Relaxed point defects in ScPt2Mg (Fm-3m)

Each is one defect in a periodic cell, named by the atoms that it adds and removes. Nearby atoms may have rearranged, and its site needn't be the most stable one. Unless it was free, the lattice is the bulk crystal's, which may come from another functional.

One Sc vacancy (Mg16Pt32Sc15), relaxed in r2SCAN:
63
Lattice="-6.4349 6.4349 -6.4349 6.4349 6.4349 -6.4349 6.4349 -6.4349 -6.4349" pbc="T T T"
Pt 4.83 4.83 -14.479
Sc 3.202 3.202 -12.87
Mg 6.435 3.217 -12.87
Mg 3.217 6.435 -12.87
Pt 1.576 1.576 -11.294
Pt 4.826 1.604 -11.265
Pt 8.044 1.604 -11.265
Pt 1.604 4.826 -11.265
Pt 4.83 4.83 -11.261
Pt 1.604 8.044 -11.265
Mg 0 0 -9.697
Sc 3.202 0 -9.668
Mg 6.435 0 -9.652
Sc 9.668 0 -9.668
Sc 0 3.202 -9.668
Mg 3.217 3.217 -9.652
Mg 0 6.435 -9.652
Sc 0 9.668 -9.668
Sc 6.435 3.233 -9.637
Sc 3.233 6.435 -9.637
Pt 1.604 -1.604 -8.044
Pt 4.83 -1.609 -8.039
Pt 8.039 -1.609 -8.039
Pt -1.604 1.604 -8.044
Pt 1.604 1.604 -8.044
Pt 4.83 1.609 -8.039
Pt 8.039 1.609 -8.039
Pt -1.609 4.83 -8.039
Pt 1.609 4.83 -8.039
Pt 4.859 4.859 -8.011
Pt -1.609 8.039 -8.039
Pt 1.609 8.039 -8.039
Mg 6.435 -3.262 -6.435
Sc 3.233 -3.233 -6.435
Sc 0 0 -6.435
Mg 3.217 0 -6.435
Sc 6.435 0 -6.435
Sc -3.233 3.233 -6.435
Mg 0 3.217 -6.435
Sc 3.233 3.233 -6.435
Mg 6.435 3.262 -6.435
Mg -3.262 6.435 -6.435
Sc 0 6.435 -6.435
Mg 3.262 6.435 -6.435
Pt 4.859 -4.859 -4.859
Pt -4.859 4.859 -4.859
Pt 4.859 4.859 -4.859
Pt 1.604 -1.604 -4.826
Pt 4.83 -1.609 -4.83
Pt -1.604 1.604 -4.826
Pt 1.604 1.604 -4.826
Pt 4.83 1.609 -4.83
Pt -1.609 4.83 -4.83
Pt 1.609 4.83 -4.83
Mg 3.217 -3.217 -3.217
Mg 0 0 -3.173
Sc 3.202 0 -3.202
Mg -3.217 3.217 -3.217
Sc 0 3.202 -3.202
Mg 3.217 3.217 -3.217
Pt 1.576 -1.576 -1.576
Pt -1.576 1.576 -1.576
Pt 1.576 1.576 -1.576

One Mg vacancy (Mg15Pt32Sc16), relaxed in r2SCAN:
63
Lattice="-6.4349 6.4349 -6.4349 6.4349 6.4349 -6.4349 6.4349 -6.4349 -6.4349" pbc="T T T"
Mg 6.43 6.43 -16.087
Pt 1.618 1.618 -14.473
Pt 4.817 1.618 -14.473
Pt 1.618 4.817 -14.473
Pt 4.817 4.817 -14.473
Mg 9.652 0.004 -12.865
Mg 6.439 3.217 -12.874
Mg 3.217 6.439 -12.874
Mg 0.004 9.652 -12.865
Sc 3.217 3.217 -12.797
Pt 1.618 -1.603 -11.252
Pt 4.817 -1.603 -11.252
Pt -1.603 1.618 -11.252
Pt 1.599 1.599 -11.271
Pt 4.836 1.599 -11.271
Pt 8.038 1.618 -11.252
Pt -1.603 4.817 -11.252
Pt 1.599 4.836 -11.271
Pt 4.836 4.836 -11.271
Pt 8.038 4.817 -11.252
Pt 1.618 8.038 -11.252
Pt 4.817 8.038 -11.252
Mg 6.439 -0.004 -9.652
Sc 9.652 0 -9.652
Sc 3.217 0.073 -9.652
Sc 0.073 3.217 -9.652
Sc 6.362 3.217 -9.652
Mg -0.004 6.439 -9.652
Sc 3.217 6.362 -9.652
Sc 0 9.652 -9.652
Pt 1.618 -1.603 -8.053
Pt 4.817 -1.603 -8.053
Pt -1.603 1.618 -8.053
Pt 8.038 1.618 -8.053
Pt -1.603 4.817 -8.053
Pt 8.038 4.817 -8.053
Pt 1.618 8.038 -8.053
Pt 4.817 8.038 -8.053
Pt 1.599 1.599 -8.033
Pt 4.836 1.599 -8.033
Pt 1.599 4.836 -8.033
Pt 4.836 4.836 -8.033
Sc 3.217 3.217 -6.507
Sc 3.217 -3.217 -6.435
Mg 6.43 -3.217 -6.439
Sc 0 0 -6.435
Mg 3.217 -0.004 -6.43
Sc 6.435 0 -6.435
Sc -3.217 3.217 -6.435
Mg -0.004 3.217 -6.43
Mg -3.217 6.43 -6.439
Sc 0 6.435 -6.435
Pt 1.618 1.618 -4.832
Pt 4.817 1.618 -4.832
Pt 1.618 4.817 -4.832
Pt 4.817 4.817 -4.832
Mg 3.217 -3.217 -3.217
Mg 0.004 0.004 -3.217
Sc 3.217 0 -3.217
Mg -3.217 3.217 -3.217
Sc 0 3.217 -3.217
Mg 3.217 3.217 -3.217
Sc 0 0 0

One Pt vacancy (Mg16Pt31Sc16), relaxed in r2SCAN:
63
Lattice="-6.4349 6.4349 -6.4349 6.4349 6.4349 -6.4349 6.4349 -6.4349 -6.4349" pbc="T T T"
Pt 4.832 4.832 -17.697
Sc 6.428 3.22 -16.08
Sc 3.22 6.428 -16.08
Mg 6.433 6.433 -16.085
Pt 4.821 1.609 -14.473
Pt 1.609 4.821 -14.473
Pt 4.791 4.791 -14.443
Mg 9.651 0.002 -12.868
Mg 6.436 3.216 -12.868
Mg 3.216 6.436 -12.868
Sc 6.428 6.428 -12.872
Mg 0.002 9.651 -12.868
Sc 0.046 0.046 -12.823
Sc 3.171 3.171 -12.823
Pt 4.821 -1.603 -11.26
Pt 4.839 1.609 -11.261
Pt 8.044 1.609 -11.261
Pt 11.249 1.609 -11.261
Pt -1.603 4.821 -11.26
Pt 1.609 4.839 -11.261
Pt 4.821 4.821 -11.262
Pt 1.609 8.044 -11.261
Pt 1.609 11.249 -11.261
Sc 6.428 -3.21 -9.65
Sc 3.171 0.046 -9.699
Mg 6.436 0.002 -9.654
Sc 0.046 3.171 -9.699
Mg 3.219 3.219 -9.65
Mg 9.651 3.216 -9.654
Sc -3.21 6.428 -9.65
Mg 0.002 6.436 -9.654
Mg 3.216 9.651 -9.654
Sc 6.433 3.225 -9.645
Sc 3.225 6.433 -9.645
Pt 4.791 -1.573 -8.079
Pt -1.573 4.791 -8.079
Pt 4.832 -4.827 -8.038
Pt 1.609 -1.603 -8.049
Pt -1.603 1.609 -8.049
Pt 1.609 1.609 -8.031
Pt 4.821 1.608 -8.049
Pt 8.044 1.609 -8.044
Pt -4.827 4.832 -8.038
Pt 1.608 4.821 -8.049
Pt 4.862 4.862 -8.008
Pt 1.609 8.044 -8.044
Sc 3.22 -3.21 -6.442
Mg 6.433 -3.215 -6.437
Mg 3.216 0.002 -6.433
Sc 6.428 -0.002 -6.442
Sc -3.21 3.22 -6.442
Mg 0.002 3.216 -6.433
Sc 3.225 3.225 -6.437
Mg -3.215 6.433 -6.437
Sc -0.002 6.428 -6.442
Pt 1.609 -1.609 -4.826
Pt -1.609 1.609 -4.826
Pt 1.609 1.609 -4.826
Pt 4.826 1.609 -4.826
Pt 1.609 4.826 -4.826
Mg 0.002 0.002 -3.219
Mg 3.216 3.216 -3.219
Pt 1.609 1.609 -1.621
